Relaxed structures: Immm Li2PdO2(001) on P-3m1 CaCd2P2(0001)

6 cells of Li2PdO2(001) on 4 of CaCd2P2(0001), with [010] along [1-100]; the film is strained by −0.7% and −4.6% in the plane and +2.9% along its normal. The learned potential PET-MAD placed the film on the substrate, for up to three pairs of terminations. DFT then relaxed up to 6 Å on each side of the interface, with the rest of the substrate held and the rest of the film rigid, and the same atoms of each slab alone.

The interface (16 Ca, 32 Cd, 60 Li, 60 O, 32 P and 30 Pd atoms), relaxed in r2SCAN+rVV10:
230
Lattice="0 7.4086 0 -8.5548 0 0 0 0 64" pbc="T T F"
Cd -6.419 1.237 7.123
Cd -2.141 1.237 7.123
Cd -4.28 4.941 7.123
Cd -0.003 4.941 7.123
P -4.281 2.471 7.662
P -0.004 2.471 7.662
P -6.42 6.176 7.662
P -2.143 6.176 7.662
Ca -4.277 0.002 9.446
Ca 0 0.002 9.446
Ca -6.416 3.706 9.446
Ca -2.138 3.706 9.446
P -6.416 1.235 11.104
P -2.139 1.235 11.104
P -4.277 4.939 11.104
P 0 4.939 11.104
Cd -4.277 2.47 11.941
Cd 0 2.47 11.941
Cd -6.416 6.174 11.941
Cd -2.139 6.174 11.941
Cd -6.416 1.235 13.872
Cd -2.139 1.235 13.872
Cd -4.277 4.939 13.872
Cd 0 4.939 13.872
P -4.277 2.47 14.732
P 0 2.47 14.732
P -6.416 6.174 14.732
P -2.139 6.174 14.732
Ca -4.277 0 16.412
Ca 0 0 16.412
Ca -6.416 3.704 16.412
Ca -2.139 3.704 16.412
P -6.416 1.235 18.092
P -2.139 1.235 18.092
P -4.277 4.939 18.092
P 0 4.939 18.092
Cd -4.277 2.47 18.952
Cd 0 2.47 18.952
Cd -6.416 6.174 18.952
Cd -2.139 6.174 18.952
Cd -6.416 1.235 20.883
Cd -2.139 1.235 20.883
Cd -4.277 4.939 20.883
Cd 0 4.939 20.883
P -4.277 2.47 21.743
P 0 2.47 21.743
P -6.416 6.174 21.743
P -2.139 6.174 21.743
Ca -4.277 0 23.423
Ca 0 0 23.423
Ca -6.416 3.704 23.423
Ca -2.139 3.704 23.423
P -6.416 1.235 25.103
P -2.139 1.235 25.103
P -4.277 4.939 25.103
P 0 4.939 25.103
Cd -4.277 2.47 25.963
Cd 0 2.47 25.963
Cd -6.416 6.174 25.963
Cd -2.139 6.174 25.963
Cd -6.416 1.235 27.894
Cd -2.139 1.235 27.894
Cd -4.277 4.939 27.894
Cd 0 4.939 27.894
P -4.278 2.467 28.738
P 0 2.463 28.737
P -6.419 6.168 28.739
P -2.136 6.169 28.739
Ca -8.554 0.003 30.415
Ca -4.279 0.003 30.386
Ca -6.437 3.704 30.407
Ca -2.119 3.704 30.405
P -6.423 1.239 32.129
P -2.132 1.24 32.122
P -4.278 4.941 32.085
P -0.001 4.934 32.206
Cd -4.277 2.484 32.744
Cd -6.381 6.208 32.796
Cd -2.174 6.209 32.788
Cd -0.003 2.498 32.885
Li -7.05 0.868 34.744
Li -1.565 0.874 34.74
Li -4.296 4.622 34.705
Li -7.267 4.537 34.816
Li -1.337 4.536 34.82
Li -4.316 0.843 35.007
O -7.206 2.704 35.109
O -4.3 2.733 35.08
O -1.401 2.706 35.112
O -7.1 6.406 35.085
O -4.304 6.43 35.137
O -1.501 6.408 35.084
Pd -5.738 2.701 36.504
Pd -2.866 2.702 36.506
Pd -5.721 6.403 36.539
Pd -2.883 6.404 36.536
Pd -0.024 6.388 36.486
Pd -0.025 2.698 36.551
O -4.304 2.691 37.938
O -7.132 2.679 37.977
O -1.472 2.68 37.979
O -7.179 6.382 37.952
O -4.301 6.392 37.994
O -1.425 6.383 37.95
Li -7.151 0.826 38.422
Li -4.302 0.836 38.428
Li -1.451 0.827 38.422
Li -7.156 4.533 38.426
Li -4.301 4.539 38.426
Li -1.445 4.533 38.426
Li -5.728 2.683 39.338
Li -2.875 2.683 39.338
Li -0.024 2.679 39.343
Li -5.727 6.387 39.342
Li -2.876 6.387 39.341
Li -0.024 6.385 39.334
O -5.728 0.83 39.8
O -2.876 0.831 39.8
O -0.025 0.828 39.8
O -5.728 4.535 39.8
O -2.876 4.535 39.8
O -0.025 4.531 39.801
Pd -7.154 0.829 41.236
Pd -4.302 0.829 41.236
Pd -1.451 0.829 41.236
Pd -7.154 4.533 41.236
Pd -4.302 4.533 41.236
Pd -1.451 4.533 41.236
O -5.728 0.829 42.673
O -2.877 0.829 42.673
O -0.025 0.829 42.673
O -5.728 4.534 42.673
O -2.877 4.534 42.673
O -0.025 4.534 42.673
Li -5.728 2.682 43.124
Li -2.877 2.682 43.124
Li -0.025 2.682 43.124
Li -5.728 6.386 43.124
Li -2.877 6.386 43.124
Li -0.025 6.386 43.124
Li -7.154 0.829 44.06
Li -4.302 0.829 44.06
Li -1.451 0.829 44.06
Li -7.154 4.534 44.06
Li -4.302 4.534 44.06
Li -1.451 4.534 44.06
O -7.154 2.682 44.511
O -4.302 2.682 44.511
O -1.451 2.682 44.511
O -7.154 6.386 44.511
O -4.302 6.386 44.511
O -1.451 6.386 44.511
Pd -5.728 2.681 45.948
Pd -2.877 2.681 45.948
Pd -0.025 2.681 45.948
Pd -5.728 6.385 45.948
Pd -2.877 6.385 45.948
Pd -0.025 6.385 45.948
O -7.154 2.682 47.385
O -4.302 2.682 47.385
O -1.451 2.682 47.385
O -7.154 6.386 47.385
O -4.302 6.386 47.385
O -1.451 6.386 47.385
Li -7.154 0.829 47.836
Li -4.302 0.829 47.836
Li -1.451 0.829 47.836
Li -7.154 4.534 47.836
Li -4.302 4.534 47.836
Li -1.451 4.534 47.836
Li -5.728 2.682 48.771
Li -2.876 2.682 48.771
Li -0.025 2.682 48.771
Li -5.728 6.386 48.771
Li -2.876 6.386 48.771
Li -0.025 6.386 48.771
O -5.728 0.83 49.223
O -2.877 0.83 49.223
O -0.025 0.83 49.223
O -5.728 4.534 49.223
O -2.877 4.534 49.223
O -0.025 4.534 49.223
Pd -7.154 0.829 50.659
Pd -4.302 0.829 50.659
Pd -1.451 0.829 50.659
Pd -7.154 4.533 50.659
Pd -4.302 4.533 50.659
Pd -1.451 4.533 50.659
O -5.728 0.826 52.092
O -2.876 0.826 52.092
O -0.025 0.826 52.092
O -5.728 4.53 52.092
O -2.876 4.53 52.092
O -0.025 4.53 52.092
Li -5.725 2.678 52.553
Li -2.873 2.678 52.553
Li -0.022 2.678 52.553
Li -5.725 6.383 52.553
Li -2.873 6.383 52.553
Li -0.022 6.383 52.553
Li -7.152 0.825 53.451
Li -4.301 0.825 53.451
Li -1.449 0.825 53.451
Li -7.152 4.53 53.451
Li -4.301 4.53 53.451
Li -1.449 4.53 53.451
O -7.154 2.678 53.925
O -4.302 2.678 53.925
O -1.45 2.678 53.925
O -7.154 6.382 53.925
O -4.302 6.382 53.925
O -1.45 6.382 53.925
Pd -5.727 2.674 55.379
Pd -2.876 2.674 55.379
Pd -0.024 2.674 55.379
Pd -5.727 6.378 55.379
Pd -2.876 6.378 55.379
Pd -0.024 6.378 55.379
O -7.154 2.67 56.785
O -4.302 2.67 56.785
O -1.451 2.67 56.785
O -7.154 6.374 56.785
O -4.302 6.374 56.785
O -1.451 6.374 56.785
Li -7.163 0.82 56.922
Li -4.312 0.82 56.922
Li -1.46 0.82 56.922
Li -7.163 4.524 56.922
Li -4.312 4.524 56.922
Li -1.46 4.524 56.922

The strained slab of Immm Li2PdO2(001) alone (60 Li, 60 O and 30 Pd atoms), relaxed in r2SCAN+rVV10:
150
Lattice="0 7.4086 0 -8.5548 0 0 0 0 35.84" pbc="T T F"
Li -7.153 0.804 6.911
Li -4.301 0.815 6.912
Li -1.449 0.816 6.912
Li -7.172 4.508 6.912
Li -4.321 4.519 6.911
Li -1.469 4.521 6.911
O -7.155 2.656 7.066
O -4.303 2.667 7.066
O -1.452 2.668 7.066
O -7.155 6.36 7.066
O -4.303 6.372 7.066
O -1.452 6.373 7.066
Pd -5.729 2.664 8.482
Pd -2.878 2.669 8.482
Pd -0.026 2.665 8.482
Pd -5.729 6.369 8.482
Pd -2.878 6.373 8.482
Pd -0.026 6.369 8.482
O -7.155 2.665 9.935
O -4.304 2.671 9.935
O -1.452 2.671 9.935
O -7.155 6.369 9.935
O -4.303 6.375 9.935
O -1.452 6.376 9.935
Li -7.154 0.814 10.407
Li -4.303 0.818 10.407
Li -1.451 0.819 10.407
Li -7.154 4.518 10.407
Li -4.302 4.523 10.407
Li -1.451 4.523 10.407
Li -5.729 2.669 11.312
Li -2.878 2.671 11.312
Li -0.026 2.669 11.312
Li -5.729 6.373 11.312
Li -2.877 6.375 11.312
Li -0.026 6.373 11.312
O -5.729 0.817 11.776
O -2.878 0.819 11.776
O -0.026 0.817 11.776
O -5.729 4.521 11.776
O -2.877 4.523 11.776
O -0.026 4.521 11.776
Pd -7.155 0.82 13.211
Pd -4.303 0.82 13.211
Pd -1.452 0.82 13.211
Pd -7.155 4.524 13.211
Pd -4.303 4.524 13.211
Pd -1.452 4.524 13.211
O -5.729 0.82 14.648
O -2.877 0.82 14.648
O -0.026 0.82 14.648
O -5.729 4.524 14.648
O -2.877 4.524 14.648
O -0.026 4.524 14.648
Li -5.729 2.672 15.099
Li -2.878 2.672 15.099
Li -0.026 2.672 15.099
Li -5.729 6.376 15.099
Li -2.878 6.376 15.099
Li -0.026 6.376 15.099
Li -7.155 0.82 16.035
Li -4.303 0.82 16.035
Li -1.452 0.82 16.035
Li -7.155 4.524 16.035
Li -4.303 4.524 16.035
Li -1.452 4.524 16.035
O -7.155 2.672 16.486
O -4.303 2.672 16.486
O -1.452 2.672 16.486
O -7.155 6.377 16.486
O -4.303 6.377 16.486
O -1.452 6.377 16.486
Pd -5.729 2.672 17.922
Pd -2.878 2.672 17.922
Pd -0.026 2.672 17.922
Pd -5.729 6.376 17.922
Pd -2.878 6.376 17.922
Pd -0.026 6.376 17.922
O -7.155 2.672 19.36
O -4.303 2.672 19.36
O -1.452 2.672 19.36
O -7.155 6.376 19.36
O -4.303 6.376 19.36
O -1.452 6.376 19.36
Li -7.155 0.82 19.811
Li -4.303 0.82 19.811
Li -1.452 0.82 19.811
Li -7.155 4.524 19.811
Li -4.303 4.524 19.811
Li -1.452 4.524 19.811
Li -5.729 2.672 20.746
Li -2.877 2.672 20.746
Li -0.026 2.672 20.746
Li -5.729 6.377 20.746
Li -2.877 6.377 20.746
Li -0.026 6.377 20.746
O -5.729 0.82 21.198
O -2.878 0.82 21.198
O -0.026 0.82 21.198
O -5.729 4.524 21.198
O -2.878 4.524 21.198
O -0.026 4.524 21.198
Pd -7.155 0.82 22.634
Pd -4.303 0.82 22.634
Pd -1.452 0.82 22.634
Pd -7.155 4.524 22.634
Pd -4.303 4.524 22.634
Pd -1.452 4.524 22.634
O -5.729 0.816 24.066
O -2.877 0.816 24.066
O -0.026 0.816 24.066
O -5.729 4.521 24.066
O -2.877 4.521 24.066
O -0.026 4.521 24.066
Li -5.726 2.669 24.528
Li -2.874 2.669 24.528
Li -0.023 2.669 24.528
Li -5.726 6.373 24.528
Li -2.874 6.373 24.528
Li -0.023 6.373 24.528
Li -7.153 0.816 25.426
Li -4.302 0.816 25.426
Li -1.45 0.816 25.426
Li -7.153 4.52 25.426
Li -4.302 4.52 25.426
Li -1.45 4.52 25.426
O -7.154 2.669 25.9
O -4.303 2.669 25.9
O -1.451 2.669 25.9
O -7.154 6.373 25.9
O -4.303 6.373 25.9
O -1.451 6.373 25.9
Pd -5.728 2.665 27.353
Pd -2.877 2.665 27.353
Pd -0.025 2.665 27.353
Pd -5.728 6.369 27.353
Pd -2.877 6.369 27.353
Pd -0.025 6.369 27.353
O -7.155 2.661 28.76
O -4.303 2.661 28.76
O -1.452 2.661 28.76
O -7.155 6.365 28.76
O -4.303 6.365 28.76
O -1.452 6.365 28.76
Li -7.165 0.81 28.896
Li -4.313 0.81 28.896
Li -1.461 0.81 28.896
Li -7.165 4.514 28.896
Li -4.313 4.514 28.896
Li -1.461 4.514 28.896
